Relaxed structures from a DFT study of gaseous SnCl3(NiPr2); name: trichloro(diisopropylamido)tin

They can include metastable forms and fragments. An ion may have rearranged or come apart. Learned potentials proposed many of the starting structures.

The neutral form of SnCl3(NiPr2) (6 C, 3 Cl, 14 H, 1 N and 1 Sn atoms, singlet), relaxed in ωB97X-D3(BJ):
25
pbc="F F F"
Sn -2.255 0.568 0.338
Cl -3.466 -0.313 -1.415
Cl -2.73 2.812 0.326
Cl -3.157 -0.323 2.248
C -0.515 -2.128 0.114
C 0.325 -0.932 0.567
C 0.64 -0.99 2.063
N -0.298 0.357 0.218
C 0.383 1.217 -0.768
C 1.732 1.699 -0.23
C 0.508 0.562 -2.147
H -1.479 -2.166 0.652
H -0.724 -2.079 -0.965
H 0.001 -3.077 0.328
H 1.278 -0.976 0.017
H -0.285 -0.936 2.657
H 1.28 -0.142 2.353
H 1.159 -1.927 2.322
H -0.249 2.114 -0.88
H 2.438 0.863 -0.097
H 1.602 2.198 0.742
H 2.192 2.411 -0.932
H -0.482 0.268 -2.533
H 0.963 1.259 -2.869
H 1.141 -0.339 -2.11

The cation of SnCl3(NiPr2) (6 C, 3 Cl, 14 H, 1 N and 1 Sn atoms, charge +1, doublet), relaxed in ωB97X-D3(BJ):
25
pbc="F F F"
Sn -2.457 0.418 -0.182
Cl -2.804 0.13 -2.395
Cl -2.622 2.559 0.518
Cl -3.622 -1.029 1.095
C -0.16 -2.258 0.194
C 0.298 -0.882 0.697
C -0.019 -0.647 2.18
N -0.361 0.147 -0.091
C 0.416 1.082 -0.903
C 1.322 1.932 0.001
C 1.186 0.318 -1.99
H -1.238 -2.413 0.353
H 0.071 -2.392 -0.872
H 0.374 -3.034 0.763
H 1.381 -0.78 0.538
H -1.094 -0.758 2.391
H 0.313 0.348 2.508
H 0.515 -1.402 2.776
H -0.309 1.751 -1.395
H 2.097 1.326 0.492
H 0.737 2.464 0.765
H 1.825 2.68 -0.629
H 0.507 -0.278 -2.616
H 1.687 1.055 -2.634
H 1.958 -0.338 -1.562

The anion of SnCl3(NiPr2) (6 C, 3 Cl, 14 H, 1 N and 1 Sn atoms, charge -1, doublet), relaxed in ωB97X-D3(BJ):
25
pbc="F F F"
Sn -2.429 0.526 0.304
Cl -3.057 0.813 -2.13
Cl -2.374 2.866 0.843
Cl -2.881 -0.432 2.604
C -0.559 -2.258 0.256
C 0.266 -0.992 0.522
C 0.702 -0.915 1.993
N -0.429 0.214 0.089
C 0.265 1.096 -0.846
C 1.506 1.739 -0.211
C 0.602 0.425 -2.187
H -1.482 -2.254 0.859
H -0.837 -2.316 -0.809
H 0.006 -3.168 0.524
H 1.185 -1.082 -0.085
H -0.178 -0.834 2.647
H 1.331 -0.028 2.159
H 1.278 -1.812 2.286
H -0.432 1.918 -1.075
H 2.27 0.983 0.037
H 1.223 2.264 0.714
H 1.969 2.466 -0.902
H -0.315 0.021 -2.641
H 1.042 1.156 -2.887
H 1.33 -0.395 -2.064

The neutral form of SnCl2(NiPr2) (6 C, 2 Cl, 14 H, 1 N and 1 Sn atoms, doublet), relaxed in ωB97X-D3(BJ):
24
pbc="F F F"
Sn -2.881 0.069 0.105
Cl -3.162 -1.686 -1.508
Cl -2.569 1.862 -1.471
C 0.868 2.067 0.029
C -0.061 1.2 0.885
C 0.592 0.731 2.193
N -0.571 0.053 0.146
C 0.389 -0.885 -0.408
C 0.331 -0.798 -1.941
C 0.071 -2.292 0.108
H 1.153 2.96 0.605
H 0.349 2.393 -0.883
H 1.79 1.534 -0.248
H -0.941 1.813 1.145
H 1.501 0.141 2.004
H 0.875 1.61 2.791
H -0.106 0.121 2.787
H 1.403 -0.608 -0.078
H 0.573 0.217 -2.287
H 1.064 -1.5 -2.366
H -0.671 -1.061 -2.307
H 0.115 -2.328 1.208
H -0.927 -2.613 -0.222
H 0.813 -3.002 -0.289

The cation of SnCl2(NiPr2) (6 C, 2 Cl, 14 H, 1 N and 1 Sn atoms, charge +1, singlet), relaxed in ωB97X-D3(BJ):
24
pbc="F F F"
Sn -4.56 0.915 -0.807
Cl -3.788 -1.194 -0.09
Cl -2.466 2.019 -0.462
C 1.293 2.261 -0.47
C 0.516 1.526 0.555
C -0.56 -0.278 1.683
N 0.339 0.26 0.649
C 0.907 -0.721 -0.336
C -0.086 -0.9 -1.481
C 1.289 -2.03 0.345
H 2.084 2.84 0.035
H 0.613 2.998 -0.929
H 1.733 1.639 -1.256
H 0.018 2.13 1.321
H 0.006 -0.923 2.366
H -1.011 0.552 2.236
H -1.355 -0.855 1.191
H 1.827 -0.257 -0.712
H -0.303 0.057 -1.979
H 0.34 -1.59 -2.223
H -1.036 -1.326 -1.124
H 1.953 -1.868 1.207
H 0.409 -2.607 0.665
H 1.836 -2.645 -0.384

The anion of SnCl2(NiPr2) (6 C, 2 Cl, 14 H, 1 N and 1 Sn atoms, charge -1, singlet), relaxed in ωB97X-D3(BJ):
24
pbc="F F F"
Sn -2.412 0.749 -0.86
Cl -1.531 2.806 -1.959
Cl -3.106 1.951 1.195
C 1.55 1.489 -0.137
C 0.265 1.135 0.628
C 0.566 0.699 2.07
N -0.581 0.178 -0.07
C -0.002 -1.12 -0.379
C 0.263 -1.306 -1.883
C -0.872 -2.267 0.16
H 2.119 2.274 0.391
H 1.29 1.863 -1.139
H 2.216 0.615 -0.247
H -0.322 2.065 0.699
H 1.143 -0.243 2.099
H 1.154 1.465 2.607
H -0.38 0.543 2.61
H 0.976 -1.2 0.131
H 0.899 -0.493 -2.264
H 0.754 -2.274 -2.099
H -0.686 -1.275 -2.446
H -1.015 -2.154 1.246
H -1.869 -2.247 -0.311
H -0.421 -3.255 -0.042
